Relaxed point defects in InGaSb2 (I-42d)

Each is one defect in a periodic cell, named by the atoms that it adds and removes. Nearby atoms may have rearranged, and its site needn't be the most stable one. Unless it was free, the lattice is the bulk crystal's, which may come from another functional.

One Sb vacancy (Ga12In12Sb23, charge +3), relaxed in r2SCAN+rVV10:
47
Lattice="3.1609 -9.4828 -6.28 3.1609 9.4828 -6.28 9.4828 -3.1609 6.28" pbc="T T T"
In 6.351 -3.2 -9.461
Ga 9.753 -0.326 -9.072
In 6.021 3.417 -9.123
Sb 4.675 -4.864 -7.891
Sb 7.84 -1.496 -7.791
Sb 4.719 1.353 -7.835
Ga 6.621 -5.989 -6.61
In 9.506 -3.201 -6.251
In 3.181 -3.105 -6.294
Ga 6.301 6.295 -6.256
Ga 6.343 0.019 -6.233
Ga 12.637 -0.022 -6.233
In 9.478 3.157 -6.224
Sb 14.04 -4.787 -4.656
Sb 4.878 -1.559 -4.711
Sb 11.188 -1.578 -4.695
Sb 7.783 1.57 -4.686
Sb 4.895 4.702 -4.714
Sb 7.762 -4.756 -4.631
In 9.542 -6.367 -3.164
Ga 12.594 -3.171 -3.162
Ga 6.302 -3.117 -3.164
In 3.137 0.031 -3.199
Ga 6.369 3.17 -3.161
In 9.488 -0.005 -3.116
Sb 11.033 -10.841 -1.616
Sb 11.043 -4.607 -1.582
Sb 1.64 -1.735 -1.602
Sb 7.891 -1.729 -1.58
Sb 4.781 1.685 -1.629
Sb 11.086 1.72 -1.584
Sb 7.911 4.608 -1.574
Sb 7.943 -7.992 -1.516
Sb 4.8 -4.569 -1.536
In 12.325 6.063 -0.3
Ga 9.451 -3.185 -0.04
In 6.375 0.026 -0.015
In 12.642 -0.003 -0.012
Ga 9.497 3.15 -0.048
Sb 10.909 -7.849 1.517
Sb 10.905 -1.607 1.505
Sb 4.586 -1.535 1.507
Sb 8.083 1.583 1.54
Sb 8.037 -4.714 1.576
Ga 9.465 -6.297 3.133
In 6.292 -3.142 3.114
Ga 9.512 -0.033 3.057

One Sb vacancy (Ga12In12Sb23, charge -3), loosely relaxed in r2SCAN+rVV10:
47
Lattice="3.1609 -9.4828 -6.28 3.1609 9.4828 -6.28 9.4828 -3.1609 6.28" pbc="T T T"
In 6.252 -3.161 -9.383
Sb 7.932 -1.366 -7.95
Sb 4.793 1.454 -7.914
Sb 4.808 -4.993 -7.756
In 3.159 -3.252 -6.267
In 9.405 -3.177 -6.294
Ga 6.283 -0.065 -6.316
In 3.209 3.175 -6.308
In 3.502 -8.958 -5.886
Ga 5.923 -6.945 -5.933
Sb 7.609 -4.866 -4.846
Sb 14.168 -4.653 -4.792
Sb 7.774 1.562 -4.773
Sb 4.864 -1.615 -4.687
Sb 11.219 -1.617 -4.747
Sb 4.893 4.789 -4.72
In 3.665 -6.998 -3.473
Ga 5.955 -8.916 -3.312
In 9.424 -6.268 -3.182
Ga 6.329 -3.26 -3.163
In 9.488 -0.02 -3.177
Ga 6.316 3.122 -3.19
Ga 12.674 -3.215 -3.136
In 3.178 -0.003 -3.093
Sb 4.649 -4.725 -1.705
Sb 11.115 -10.931 -1.555
Sb 7.904 -8.048 -1.587
Sb 11.064 -4.633 -1.555
Sb 7.893 -1.757 -1.586
Sb 11.066 1.733 -1.594
Sb 7.885 4.63 -1.623
Sb 4.705 1.797 -1.545
Sb 1.499 -1.574 -1.428
In 6.35 -6.272 -0.053
Ga 3.181 -3.124 -0.065
Ga 9.549 -9.447 0.005
Ga 9.502 -3.154 0.016
In 6.284 0.009 -0.049
Ga 9.5 3.225 -0.007
Sb 8.026 1.617 1.532
Sb 8.045 -4.724 1.596
Sb 10.944 -1.548 1.576
Sb 4.415 -1.379 1.576
Sb 11.105 -8.076 1.709
In 6.267 -3.032 3.124
Ga 9.477 0.071 3.149
Ga 9.592 -6.308 3.186

One Sb vacancy (Ga12In12Sb23, charge -1), loosely relaxed in r2SCAN+rVV10:
47
Lattice="3.1609 -9.4828 -6.28 3.1609 9.4828 -6.28 9.4828 -3.1609 6.28" pbc="T T T"
In 6.233 -3.216 -9.384
Sb 7.866 -1.412 -7.922
Sb 4.761 1.455 -7.921
Sb 4.828 -5.027 -7.703
In 3.191 -3.185 -6.335
In 9.493 -3.138 -6.306
Ga 6.285 0.001 -6.302
In 3.196 3.178 -6.3
Ga 5.997 -6.805 -5.773
In 3.442 -9.003 -5.668
Sb 7.675 -4.76 -4.855
Sb 14.128 -4.701 -4.754
Sb 11.238 -1.555 -4.761
Sb 4.857 -1.579 -4.697
Sb 7.752 1.577 -4.729
Sb 4.888 4.758 -4.703
In 3.249 -6.712 -3.614
Ga 6.26 -9.491 -3.308
In 9.445 -6.24 -3.226
Ga 6.339 -3.206 -3.189
Ga 12.651 -3.201 -3.163
In 9.5 -0.001 -3.178
In 3.206 0.052 -3.085
Ga 6.304 3.137 -3.132
Sb 4.633 -4.758 -1.827
Sb 7.845 -8.022 -1.71
Sb 11.053 -4.603 -1.59
Sb 7.91 -1.741 -1.602
Sb 11.074 1.738 -1.581
Sb 7.91 4.607 -1.585
Sb 11.174 -10.943 -1.476
Sb 4.678 1.824 -1.457
Sb 1.542 -1.489 -1.373
Ga 9.498 -9.427 -0.075
In 6.265 -6.309 -0.09
Ga 3.134 -3.218 -0.12
In 6.335 0.026 -0.067
Ga 9.508 -3.141 -0.002
Ga 9.492 3.162 0.019
Sb 8.039 -4.75 1.517
Sb 4.611 -1.627 1.469
Sb 10.934 -7.867 1.569
Sb 10.948 -1.557 1.575
Sb 8.04 1.58 1.593
In 6.387 -3.139 3.195
Ga 9.517 0.028 3.192
Ga 9.527 -6.193 3.255

One Sb vacancy (Ga12In12Sb23, charge -2, atomic moments summing to 0.5 μB), loosely relaxed in r2SCAN+rVV10:
47
Lattice="3.1609 -9.4828 -6.28 3.1609 9.4828 -6.28 9.4828 -3.1609 6.28" pbc="T T T"
In 6.262 -3.182 -9.349
Sb 7.927 -1.356 -7.953
Sb 4.779 1.456 -7.905
Sb 4.82 -5.019 -7.713
In 3.169 -3.228 -6.287
In 9.429 -3.157 -6.299
Ga 6.298 -0.037 -6.311
In 3.208 3.183 -6.294
In 3.421 -9.004 -5.834
Ga 5.972 -6.92 -5.848
Sb 7.63 -4.831 -4.847
Sb 14.15 -4.684 -4.746
Sb 4.867 -1.6 -4.697
Sb 11.22 -1.598 -4.748
Sb 7.77 1.572 -4.749
Sb 4.893 4.78 -4.699
In 3.463 -6.9 -3.575
Ga 6.068 -9.107 -3.392
In 9.437 -6.257 -3.201
Ga 6.327 -3.244 -3.174
In 9.493 -0.012 -3.172
Ga 6.324 3.134 -3.161
Ga 12.661 -3.203 -3.131
In 3.206 0.028 -3.094
Sb 4.633 -4.755 -1.77
Sb 7.873 -8.035 -1.652
Sb 11.058 -4.625 -1.564
Sb 7.906 -1.763 -1.596
Sb 11.072 1.734 -1.581
Sb 7.897 4.628 -1.594
Sb 11.118 -10.912 -1.536
Sb 4.71 1.807 -1.505
Sb 1.534 -1.536 -1.409
In 6.315 -6.289 -0.076
Ga 3.168 -3.171 -0.083
In 6.321 0.007 -0.061
Ga 9.509 -9.43 -0.019
Ga 9.505 -3.153 0.014
Ga 9.505 3.202 0.006
Sb 4.499 -1.479 1.528
Sb 8.038 -4.734 1.565
Sb 10.951 -1.553 1.577
Sb 8.04 1.605 1.557
Sb 11.02 -7.986 1.661
In 6.306 -3.076 3.146
Ga 9.558 -6.252 3.222
Ga 9.508 0.058 3.166

One Sb vacancy (Ga12In12Sb23, charge -4, atomic moments summing to 0.6 μB), relaxed in r2SCAN+rVV10:
47
Lattice="3.1609 -9.4828 -6.28 3.1609 9.4828 -6.28 9.4828 -3.1609 6.28" pbc="T T T"
In 6.237 -3.156 -9.375
Sb 7.955 -1.378 -7.973
Sb 4.854 1.503 -7.972
Sb 4.802 -4.979 -7.738
Ga 6.305 -0.054 -6.358
In 9.408 -3.171 -6.29
In 3.226 3.138 -6.32
In 3.651 -9.046 -5.808
Ga 5.83 -6.898 -5.802
Sb 7.632 -4.849 -4.827
Sb 14.163 -4.655 -4.8
Sb 11.232 -1.592 -4.767
Sb 7.761 1.571 -4.766
Sb 4.878 -1.587 -4.7
Sb 4.879 4.774 -4.707
Ga 5.84 -8.966 -3.553
In 3.688 -6.779 -3.594
Ga 6.345 -3.232 -3.159
In 9.5 -0.004 -3.186
In 9.4 -6.287 -3.144
Ga 12.693 -3.178 -3.149
In 3.188 -0.01 -3.063
Ga 6.284 3.104 -3.149
Sb 7.816 -8.125 -1.678
Sb 4.681 -4.695 -1.677
Sb 11.068 -4.607 -1.57
Sb 7.91 -1.732 -1.584
Sb 11.071 1.728 -1.576
Sb 7.89 4.609 -1.603
Sb 11.167 -10.984 -1.478
Sb 4.661 1.805 -1.468
Sb 1.507 -1.628 -1.445
Ga 9.529 -9.414 -0.057
In 6.363 -6.31 -0.079
Ga 3.2 -3.151 -0.052
In 12.633 -6.382 0.01
Ga 9.506 -3.149 0.021
In 6.271 -0.011 -0.025
Ga 9.487 3.194 0.024
Sb 8.034 -4.733 1.582
Sb 10.949 -1.554 1.597
Sb 4.46 -1.462 1.601
Sb 8.012 1.592 1.572
Sb 11.022 -8.011 1.668
Ga 9.563 -6.302 3.164
In 6.304 -3.05 3.157
Ga 9.469 0.046 3.193

One Ga vacancy (Ga11In12Sb24, charge -3), relaxed in r2SCAN+rVV10:
47
Lattice="3.1609 -9.4828 -6.28 3.1609 9.4828 -6.28 9.4828 -3.1609 6.28" pbc="T T T"
In 6.334 -0.005 -12.524
Ga 9.428 -0.123 -9.37
In 6.44 -3.076 -9.33
In 6.21 3.075 -9.317
Sb 4.748 -4.842 -7.837
Sb 7.743 -1.229 -7.653
Sb 4.886 1.238 -7.643
In 9.411 -3.099 -6.396
In 3.227 3.115 -6.386
Ga 6.309 -6.339 -6.279
Ga 12.607 0.012 -6.282
Ga 6.327 6.279 -6.29
In 3.239 -3.09 -6.16
In 9.398 3.077 -6.171
Sb 5.112 -1.413 -4.9
Sb 7.519 1.387 -4.926
Sb 4.883 -7.901 -4.651
Sb 7.752 -4.721 -4.718
Sb 11.153 -1.587 -4.727
Sb 4.866 4.728 -4.694
Sb 14.08 -4.725 -4.637
In 9.389 0.097 -3.262
Ga 6.208 -3.129 -3.208
In 3.258 -0.097 -3.236
Ga 6.42 3.092 -3.231
In 9.47 -6.302 -3.124
Ga 12.691 -3.017 -3.09
Ga 12.643 3.151 -3.134
Sb 11.071 -10.913 -1.559
Sb 7.859 -8.042 -1.578
Sb 4.749 -4.651 -1.571
Sb 11.114 -4.596 -1.573
Sb 1.599 -1.711 -1.574
Sb 7.908 -1.74 -1.638
Sb 4.737 1.732 -1.609
Sb 11.033 1.708 -1.58
Sb 7.89 4.589 -1.57
In 6.341 -0.004 -0.054
Ga 9.498 -3.149 -0.037
Ga 9.511 3.194 0.01
Sb 8.052 -4.752 1.545
Sb 4.615 -1.582 1.546
Sb 10.931 -7.911 1.577
Sb 10.962 -1.583 1.561
Sb 8.046 1.587 1.57
In 6.331 -3.173 3.134
Ga 9.519 0.002 3.134

One In vacancy (Ga12In11Sb24, charge -3), relaxed in r2SCAN+rVV10:
47
Lattice="3.1609 -9.4828 -6.28 3.1609 9.4828 -6.28 9.4828 -3.1609 6.28" pbc="T T T"
In 6.219 -3.086 -9.527
Sb 4.752 -4.888 -7.886
Sb 7.899 -1.447 -7.9
Sb 4.74 1.441 -7.898
In 3.161 -3.197 -6.273
In 9.492 -3.159 -6.305
Ga 6.308 -0.015 -6.316
In 3.17 3.146 -6.27
Ga 6.232 -6.391 -6.228
Sb 4.657 -8.16 -5.013
Sb 14.308 -4.503 -4.971
Sb 7.747 -4.755 -4.733
Sb 4.853 -1.563 -4.683
Sb 11.235 -1.582 -4.719
Sb 7.758 1.573 -4.717
Sb 4.89 4.768 -4.708
Ga 6.234 -9.392 -3.262
In 3.257 -6.426 -3.289
Ga 12.725 -3.266 -3.239
In 9.476 -6.327 -3.131
Ga 6.317 -3.177 -3.145
In 9.508 -0.003 -3.135
Ga 6.317 3.164 -3.136
In 3.057 -0.101 -3.013
Sb 7.873 -8.071 -1.589
Sb 4.719 -4.644 -1.598
Sb 11.083 -4.59 -1.574
Sb 4.713 1.723 -1.566
Sb 11.079 1.748 -1.559
Sb 7.947 4.594 -1.575
Sb 7.897 -1.724 -1.549
Sb 11.303 -11.106 -1.301
Sb 1.349 -1.527 -1.271
Ga 9.548 -9.535 -0.101
Ga 3.112 -3.114 -0.091
In 6.358 -6.303 0.007
Ga 9.495 -3.17 0.031
In 6.299 0.011 0.036
Ga 9.567 3.234 0.082
Sb 10.899 -7.925 1.588
Sb 8.059 -4.739 1.642
Sb 4.588 -1.615 1.603
Sb 10.918 -1.576 1.626
Sb 8.069 1.593 1.578
Ga 9.619 -6.257 3.234
Ga 9.371 -0.061 3.224
In 6.42 -3.039 3.251

One interstitial Sb atom (Ga12In12Sb25, charge +1), relaxed in r2SCAN+rVV10:
49
Lattice="3.1609 -9.4828 -6.28 3.1609 9.4828 -6.28 9.4828 -3.1609 6.28" pbc="T T T"
In 7.358 -3.146 -9.427
Sb 4.737 1.524 -7.795
Sb 8.139 -1.22 -7.702
Sb 4.196 -5.06 -7.578
Ga 6.247 -6.261 -6.368
In 9.594 -3.153 -6.253
Ga 12.643 -0.061 -6.301
Ga 6.272 0.03 -6.282
In 3.129 3.265 -6.193
In 3.221 9.308 -6.228
Sb 5.315 4.618 -4.996
Sb 4.9 -7.927 -4.763
Sb 7.782 -4.731 -4.826
Sb 13.861 -4.691 -4.686
Sb 4.869 -1.571 -4.729
Sb 7.853 1.486 -4.729
Sb 11.249 -1.576 -4.643
Ga 6.401 -3.157 -3.263
In 9.396 6.2 -3.252
Ga 6.442 -9.422 -3.228
In 3.179 -6.352 -3.188
In 9.47 -6.284 -3.19
In 3.092 -0.021 -3.184
Ga 6.371 3.011 -3.233
In 9.521 -0.034 -3.081
Ga 12.573 3.101 -3.137
Ga 12.63 -3.089 -3.003
Sb 4.892 -4.657 -1.739
Sb 4.624 1.784 -1.687
Sb 7.776 4.57 -1.684
Sb 7.985 -8.045 -1.603
Sb 10.946 -4.513 -1.578
Sb 1.597 -1.814 -1.623
Sb 7.815 -1.677 -1.589
Sb 10.899 -11.228 -1.475
Sb 10.996 1.769 -1.507
Ga 3.405 -3.138 -0.242
In 6.229 0.104 -0.103
Ga 9.293 3.207 -0.05
In 6.354 -6.367 -0.046
Ga 9.379 -3.092 -0.01
In 12.416 -6.159 0.124
Sb 8.047 -4.78 1.537
Sb 4.642 -1.57 1.482
Sb 10.849 -7.954 1.605
Sb 10.85 -1.57 1.584
Sb 7.959 1.538 1.573
Sb 11.273 2.166 2.455
Ga 9.177 -0.254 3.208

One interstitial Sb atom (Ga12In12Sb25, charge +3), relaxed in r2SCAN+rVV10:
49
Lattice="3.1609 -9.4828 -6.28 3.1609 9.4828 -6.28 9.4828 -3.1609 6.28" pbc="T T T"
In 6.239 -3.146 -9.515
In 6.217 3.246 -9.375
Ga 9.241 -0.136 -9.293
Sb 4.564 -4.772 -7.957
Sb 4.705 1.433 -7.872
Sb 7.724 -1.575 -7.733
Ga 6.11 -6.204 -6.437
In 9.494 -3.222 -6.285
Ga 6.216 -0.001 -6.262
Ga 12.614 -0.014 -6.316
Ga 6.199 6.335 -6.294
In 3.138 -3.162 -6.166
In 9.367 3.212 -6.239
Sb 13.989 -4.736 -4.753
Sb 11.152 -1.56 -4.753
Sb 4.746 -7.867 -4.705
Sb 7.869 -7.874 -4.685
Sb 7.679 -4.761 -4.714
Sb 7.679 1.554 -4.714
Sb 4.819 4.733 -4.712
Sb 4.836 -1.554 -4.637
Ga 12.636 -3.099 -3.219
In 9.468 0.035 -3.197
Ga 6.292 3.182 -3.175
Ga 6.224 -3.189 -3.113
In 3.055 -0.015 -3.096
Ga 12.517 3.153 -3.139
In 9.603 -6.143 -2.888
Sb 8.031 -1.88 -1.709
Sb 11.029 -10.911 -1.569
Sb 1.478 -1.755 -1.589
Sb 4.712 1.709 -1.572
Sb 7.868 4.609 -1.633
Sb 7.777 -8.043 -1.532
Sb 4.658 -4.566 -1.53
Sb 10.988 1.699 -1.547
Sb 11.208 -4.451 -1.434
In 6.448 -0.22 -0.203
Ga 9.397 3.173 -0.053
In 12.618 -0.004 -0.034
In 12.576 6.28 -0.047
Ga 9.49 -3.158 0.076
Sb 7.933 1.576 1.536
Sb 10.806 -7.888 1.573
Sb 7.982 -4.727 1.561
Sb 4.519 -1.574 1.565
Sb 10.901 -1.528 1.592
In 6.308 -3.126 3.139
Ga 9.379 -0.018 3.109

One interstitial Sb atom (Ga12In12Sb25, charge -1), relaxed in r2SCAN+rVV10:
49
Lattice="3.1609 -9.4828 -6.28 3.1609 9.4828 -6.28 9.4828 -3.1609 6.28" pbc="T T T"
In 6.291 -2.911 -9.644
Ga 9.493 -0.246 -9.334
Sb 4.755 1.503 -7.914
Sb 7.85 -1.549 -7.755
Sb 4.09 -5.448 -6.707
In 9.566 -3.22 -6.286
Ga 6.318 0.072 -6.328
In 3.168 3.178 -6.294
In 3.217 -2.932 -6.109
Ga 6.429 -6.319 -5.95
Sb 14.031 -4.549 -4.906
Sb 4.936 4.882 -4.871
Sb 11.209 -1.502 -4.761
Sb 7.725 1.637 -4.726
Sb 4.996 -8.08 -4.555
Sb 7.934 -4.712 -4.571
Sb 4.939 -1.38 -4.612
In 3.191 -6.317 -3.27
Ga 6.381 -3.096 -3.21
Ga 12.652 -3.078 -3.221
In 9.446 0.028 -3.17
In 3.038 0.138 -3.193
Ga 6.258 3.266 -3.239
In 9.514 -6.469 -3.084
Ga 12.538 3.165 -3.107
Sb 2.193 4.053 -2.875
Sb 11.194 -10.771 -1.7
Sb 11.19 -4.71 -1.717
Sb 4.813 -4.609 -1.717
Sb 7.936 4.673 -1.728
Sb 7.872 -8.141 -1.557
Sb 1.588 -1.715 -1.649
Sb 7.914 -1.735 -1.58
Sb 4.59 1.906 -1.647
Sb 10.999 1.731 -1.539
Ga 9.498 -3.39 -0.236
Ga 3.264 -3.156 -0.183
In 6.158 0.031 -0.244
In 6.307 -6.336 -0.058
In 0.106 0.114 -0.119
Ga 9.409 3.24 -0.077
Ga 9.573 -9.442 -0.029
Sb 10.815 -1.737 1.263
Sb 7.846 1.634 1.31
Sb 8.041 -4.774 1.495
Sb 4.626 -1.607 1.48
Sb 10.865 -7.799 1.617
Ga 9.359 0.006 2.623
In 6.432 -3.063 3.055

One interstitial Sb atom (Ga12In12Sb25, charge -3), relaxed in r2SCAN+rVV10:
49
Lattice="3.1609 -9.4828 -6.28 3.1609 9.4828 -6.28 9.4828 -3.1609 6.28" pbc="T T T"
In 6.328 -3.19 -9.339
Sb 4.735 1.485 -7.875
Sb 7.975 -1.434 -7.843
Sb 4.901 -4.892 -7.593
Ga 6.381 0.059 -6.359
In 3.24 -9.41 -6.297
Ga 6.211 6.316 -6.252
In 9.365 -3.156 -6.042
Sb 8.95 -6.74 -5.792
Ga 6.501 -5.822 -5.623
Sb 5.017 -1.783 -5.036
Sb 7.821 1.655 -4.8
Sb 4.982 -7.827 -4.676
Sb 14.163 -4.737 -4.707
Sb 11.269 -1.526 -4.717
Sb 4.841 4.72 -4.694
Sb 7.939 -4.347 -3.874
In 3.222 -0.388 -3.572
In 10.013 -6.858 -3.236
In 3.199 -6.287 -3.159
Ga 12.67 -3.159 -3.178
In 9.502 0.072 -3.176
Ga 6.197 2.99 -3.161
Ga 6.383 -9.485 -3.148
In 9.416 6.189 -3.01
Ga 6.209 -2.757 -2.937
Sb 4.083 1.769 -2.115
Sb 10.85 -4.532 -1.789
Sb 11.142 -10.91 -1.642
Sb 7.994 -8.03 -1.605
Sb 4.705 -4.485 -1.558
Sb 1.607 -1.702 -1.642
Sb 11.122 1.788 -1.629
Sb 7.756 -1.281 -1.399
Sb 7.712 4.464 -1.389
In 12.506 -6.234 -0.26
In 5.596 0.132 -0.307
In 6.395 -6.243 -0.109
Ga 9.305 -3.035 -0.139
Ga 9.552 -9.478 -0.038
In 12.594 -0.007 0
Ga 9.531 3.073 0.076
Sb 8.56 0.992 1.411
Sb 10.995 -7.859 1.504
Sb 8.049 -4.676 1.542
Sb 10.979 -1.789 1.469
Sb 4.579 -1.656 1.583
Ga 9.532 -6.301 3.049
Ga 9.956 -0.13 3.266

One interstitial Sb atom (Ga12In12Sb25, charge +2, atomic moments summing to 0.5 μB), relaxed in r2SCAN+rVV10:
49
Lattice="3.1609 -9.4828 -6.28 3.1609 9.4828 -6.28 9.4828 -3.1609 6.28" pbc="T T T"
In 6.254 -3.152 -9.492
In 6.163 3.223 -9.392
Ga 9.169 -0.097 -9.339
Sb 4.596 -4.804 -7.955
Sb 4.688 1.425 -7.836
Sb 7.738 -1.577 -7.716
Ga 6.078 -6.241 -6.381
In 9.49 -3.241 -6.272
In 15.649 -3.148 -6.335
In 9.354 3.222 -6.261
Ga 6.188 6.368 -6.3
In 3.158 -3.173 -6.19
Ga 6.221 -0.014 -6.244
Sb 11.169 -1.574 -4.759
Sb 4.655 -7.874 -4.714
Sb 7.864 -7.828 -4.67
Sb 7.687 -4.771 -4.683
Sb 14.01 -4.729 -4.733
Sb 7.691 1.554 -4.707
Sb 4.839 4.741 -4.702
Sb 4.849 -1.584 -4.626
Ga 12.627 -3.116 -3.191
In 9.475 0.013 -3.194
Ga 6.302 3.175 -3.156
Ga 12.54 3.17 -3.181
Ga 6.226 -3.21 -3.09
In 3.085 -0.045 -3.07
In 9.679 -6.218 -2.957
Sb 7.995 -1.849 -1.675
Sb 10.994 -10.883 -1.636
Sb 7.737 -8.036 -1.564
Sb 1.432 -1.721 -1.57
Sb 4.714 1.711 -1.556
Sb 11.036 1.698 -1.591
Sb 7.892 4.591 -1.606
Sb 4.61 -4.572 -1.544
Sb 11.175 -4.487 -1.436
Ga 9.43 -9.479 -0.071
In 6.485 -0.134 -0.129
Ga 9.492 3.168 -0.061
In 12.615 0.004 -0.006
Ga 9.478 -3.16 0.066
Sb 10.807 -7.878 1.537
Sb 8.088 1.586 1.538
Sb 7.953 -4.712 1.558
Sb 10.939 -1.58 1.598
Sb 4.484 -1.528 1.55
In 6.245 -3.111 3.111
Ga 9.453 -0.042 3.09

One interstitial Sb atom (Ga12In12Sb25, charge -2, atomic moments summing to 0.5 μB), loosely relaxed in r2SCAN+rVV10:
49
Lattice="3.1609 -9.4828 -6.28 3.1609 9.4828 -6.28 9.4828 -3.1609 6.28" pbc="T T T"
In 6.384 -3.174 -9.378
Sb 7.958 -1.425 -7.811
Sb 4.784 1.496 -7.827
Sb 4.773 -4.803 -7.702
Ga 6.354 0.02 -6.289
In 3.164 -9.426 -6.232
In 9.497 -3.173 -6.213
In 3.16 3.156 -6.212
Ga 6.437 -6.262 -6.111
Sb 4.945 4.811 -4.775
Sb 4.945 -7.894 -4.66
Sb 4.994 -1.635 -4.75
Sb 11.238 -1.553 -4.674
Sb 7.832 1.575 -4.714
Sb 14.137 -4.722 -4.635
Sb 7.826 -4.67 -4.499
In 9.672 -6.461 -3.248
Ga 6.407 3.188 -3.196
Ga 6.389 -9.503 -3.117
In 3.236 -6.263 -3.116
Ga 12.686 -3.128 -3.101
In 3.338 -0.16 -3.069
In 9.508 0.004 -3.073
Ga 12.651 3.152 -3.14
Ga 6.484 -3.004 -3.016
In 9.526 6.271 -3.025
Sb 3.951 2.505 -2.431
Sb 7.949 -7.993 -1.572
Sb 4.773 -4.473 -1.554
Sb 11.009 -4.537 -1.593
Sb 1.519 -1.67 -1.581
Sb 11.103 -10.873 -1.538
Sb 11.108 1.747 -1.531
Sb 7.93 4.531 -1.462
Sb 7.898 -1.523 -1.352
In 5.306 -0.451 -0.814
Sb 5.858 2.149 -0.112
Ga 9.498 -9.442 0.02
In 6.343 -6.258 -0.023
In 12.593 -6.213 -0.026
Ga 3.131 -3.053 -0.009
Ga 9.459 -3.119 -0.011
Ga 9.558 3.108 0.138
Sb 8.224 1.313 1.523
Sb 10.965 -7.868 1.59
Sb 8.069 -4.724 1.588
Sb 10.989 -1.695 1.614
Sb 4.639 -1.645 1.663
Ga 9.687 -0.025 3.238

One interstitial Sb atom (Ga12In12Sb25, charge -4, atomic moments summing to 0.5 μB), loosely relaxed in r2SCAN+rVV10:
49
Lattice="3.1609 -9.4828 -6.28 3.1609 9.4828 -6.28 9.4828 -3.1609 6.28" pbc="T T T"
In 6.326 -3.195 -9.379
Sb 4.755 1.51 -7.892
Sb 7.94 -1.446 -7.829
Sb 4.736 -4.811 -7.69
In 3.183 -9.373 -6.265
Ga 6.312 0.017 -6.337
In 9.426 -3.176 -6.122
Ga 6.464 -5.947 -5.9
Sb 5.033 -1.765 -4.899
Sb 7.78 1.587 -4.755
Sb 4.848 4.801 -4.816
Sb 4.99 -7.847 -4.682
Sb 14.124 -4.71 -4.682
Sb 11.261 -1.515 -4.734
Sb 7.945 -4.517 -4.146
In 9.706 -6.692 -3.406
Ga 6.238 3.151 -3.26
Ga 6.387 -9.513 -3.118
In 3.258 -6.239 -3.146
Ga 12.639 -3.141 -3.145
In 9.512 0.033 -3.131
In 3.639 -0.327 -2.973
Ga 6.519 -2.779 -2.856
In 9.407 6.137 -2.897
Sb 3.919 2.409 -2.275
Sb 10.811 -4.508 -1.768
Sb 11.1 -10.879 -1.621
Sb 7.929 -7.982 -1.567
Sb 1.539 -1.628 -1.616
Sb 11.128 1.794 -1.624
Sb 4.767 -4.424 -1.547
Sb 7.722 4.379 -1.36
Sb 8.049 -1.345 -1.166
In 5.389 -0.486 -0.736
In 12.494 -6.106 -0.209
Ga 9.54 -9.415 -0.027
In 6.339 -6.219 -0.014
Ga 3.065 -3.062 0.005
In 12.571 -0.021 0.005
Ga 9.571 -3.085 0.051
Sb 5.674 2.176 0.068
Ga 9.553 3.068 0.103
Sb 8.357 1.086 1.354
Sb 11.014 -7.827 1.521
Sb 8.059 -4.661 1.602
Sb 11.225 -1.833 1.687
Sb 4.614 -1.714 1.704
Ga 9.536 -6.289 3.074
Ga 9.814 -0.108 3.158

One interstitial In atom (Ga12In13Sb24, charge +3), relaxed in r2SCAN+rVV10:
49
Lattice="3.1609 -9.4828 -6.28 3.1609 9.4828 -6.28 9.4828 -3.1609 6.28" pbc="T T T"
In 6.311 -3.142 -9.455
Ga 9.468 0.018 -9.413
In 6.318 3.147 -9.426
Sb 7.822 -1.363 -7.895
Sb 4.692 1.485 -7.854
Sb 4.732 -4.818 -7.844
In 9.461 -2.998 -6.357
Ga 6.234 -6.295 -6.284
In 15.793 -3.141 -6.268
Ga 6.279 0.064 -6.31
In 9.435 3.185 -6.256
Ga 6.284 6.323 -6.293
In 9.585 -6.392 -6.175
Sb 5.004 -1.691 -4.785
Sb 4.836 4.758 -4.751
Sb 4.88 -7.907 -4.697
Sb 7.788 -4.711 -4.718
Sb 14.065 -4.724 -4.71
Sb 11.221 -1.563 -4.725
Sb 7.738 1.57 -4.713
Ga 12.662 -3.128 -3.167
In 3.18 -0.26 -3.238
In 9.476 -0.003 -3.192
Ga 6.276 3.178 -3.229
Ga 12.642 3.142 -3.122
In 9.574 -6.395 -2.97
Ga 6.299 -3.117 -2.991
Sb 4.626 1.695 -1.656
Sb 7.911 4.733 -1.707
Sb 4.706 -4.608 -1.558
Sb 11.102 -4.528 -1.571
Sb 11.004 1.723 -1.61
Sb 11.04 -10.892 -1.508
Sb 7.832 -8.033 -1.538
Sb 1.537 -1.734 -1.542
Sb 7.956 -1.69 -1.546
Ga 9.446 -9.416 0.016
In 12.583 -6.322 0.021
Ga 9.512 -3.148 0.016
In 12.593 0.039 -0.024
Ga 9.507 3.157 0.011
In 6.307 -0.099 0.068
Sb 8.099 -4.783 1.526
Sb 10.913 -7.911 1.6
Sb 11.029 -1.654 1.587
Sb 4.528 -1.614 1.609
Sb 8.183 1.438 1.71
In 6.511 -3.049 2.991
Ga 9.673 -0.194 3.286
